Relaxed crystal structures

Ir7In (Fm-3m), relaxed in r2SCAN:
{"group": "Fm-3m", "cell": {"a": 7.785}, "sites": [["Ir", "4a", 0, 0, 0], ["Ir", "24d", 0, 0.25, 0.25], ["In", "4b", 0.5, 0.5, 0.5]]}

LaIr5 (P6/mmm), relaxed in PBEsol:
{"group": "P6/mmm", "cell": {"a": 5.313, "c": 4.291}, "sites": [["La", "1a", 0, 0, 0], ["Ir", "2c", "1/3", "2/3", 0], ["Ir", "3g", 0.5, 0, 0.5]]}

LaIr2 (Fd-3m), relaxed in r2SCAN:
{"group": "Fd-3m", "origin": 2, "cell": {"a": 7.702}, "sites": [["La", "8a", 0.125, 0.125, 0.125], ["Ir", "16d", 0.5, 0.5, 0.5]]}

IrIn (C2/m), relaxed in r2SCAN:
{"group": "C2/m", "cell": {"a": 13.124, "b": 4.451, "c": 7.461, "beta": 123.32}, "sites": [["Ir", "2a", 0, 0, 0], ["Ir", "4i", 0.1006, 0, 0.4381], ["Ir", "4i", 0.2555, 0, 0.277], ["In", "2d", 0, 0.5, 0.5], ["In", "4i", 0.1545, 0, 0.853], ["In", "4i", 0.3693, 0, 0.749]]}

LaIrIn2 (Cmcm), relaxed in r2SCAN:
{"group": "Cmcm", "cell": {"a": 4.465, "b": 10.285, "c": 8.14}, "sites": [["La", "4c", 0, 0.0648, 0.25], ["Ir", "4c", 0, 0.7865, 0.25], ["In", "8f", 0, 0.3504, 0.051]]}

La3In2 (Immm), relaxed in r2SCAN:
{"group": "Immm", "cell": {"a": 5.336, "b": 7.444, "c": 8.101}, "sites": [["La", "2a", 0, 0, 0], ["La", "4j", 0.5, 0, 0.3069], ["In", "4h", 0, 0.1986, 0.5]]}

LaIn5 (Immm), relaxed in r2SCAN:
{"group": "Immm", "cell": {"a": 5.023, "b": 6.678, "c": 9.562}, "sites": [["La", "2a", 0, 0, 0], ["In", "2d", 0.5, 0, 0.5], ["In", "8l", 0, 0.2436, 0.3337]]}

IrIn6 (P4/mmm), relaxed in r2SCAN:
{"group": "P4/mmm", "cell": {"a": 4.58, "c": 8.04}, "sites": [["Ir", "1a", 0, 0, 0], ["In", "1b", 0, 0, 0.5], ["In", "1d", 0.5, 0.5, 0.5], ["In", "4i", 0, 0.5, 0.1926]]}
